Relaxed crystal structures

Be3As2 (Ia-3), no spin, relaxed in r2SCAN+rVV10:
{"group": "Ia-3", "cell": {"a": 10.586}, "sites": [["Be", "48e", 0.3795, 0.1302, 0.3737], ["As", "8b", 0.25, 0.25, 0.25], ["As", "24d", 0.9951, 0, 0.25]]}

Be3As2 (I41/acd), no spin, relaxed in r2SCAN+rVV10:
{"group": "I4_1/acd", "origin": 2, "cell": {"a": 10.583, "c": 21.101}, "sites": [["Be", "32g", 0.1283, 0.3695, 0.0593], ["Be", "32g", 0.1234, 0.6297, 0.0653], ["Be", "32g", 0.1227, 0.1199, 0.0629], ["As", "16d", 0, 0.25, -0.0021], ["As", "16e", 0.2452, 0, 0.25], ["As", "32g", 0.2493, 0.253, 0.1248]]}

K2SrSnTe4 (I-42m), relaxed in r2SCAN+rVV10:
{"group": "I-42m", "cell": {"a": 8.457, "c": 8.031}, "sites": [["K", "4c", 0, 0.5, 0], ["Sr", "2a", 0, 0, 0], ["Sn", "2b", 0, 0, 0.5], ["Te", "8i", 0.1887, 0.1887, 0.296]]}

K2SrSnTe4 (P21212), relaxed in r2SCAN+rVV10:
{"group": "P2_12_12", "cell": {"a": 8.051, "b": 8.365, "c": 8.726}, "sites": [["K", "2a", 0, 0, 0.1921], ["K", "2b", 0, 0.5, 0.7611], ["Sr", "2a", 0, 0, 0.6754], ["Sn", "2b", 0, 0.5, 0.2576], ["Te", "4c", 0.1805, 0.2875, 0.4389], ["Te", "4c", 0.228, 0.6656, 0.0817]]}

AgCuZnSnSe4 (I-4), relaxed in r2SCAN+rVV10:
{"group": "I-4", "cell": {"a": 5.847, "c": 11.394}, "sites": [["Ag", "2a", 0, 0, 0], ["Sn", "2b", 0, 0, 0.5], ["Cu", "2c", 0, 0.5, 0.25], ["Zn", "2d", 0, 0.5, 0.75], ["Se", "8g", 0.2502, 0.2578, 0.1371]]}
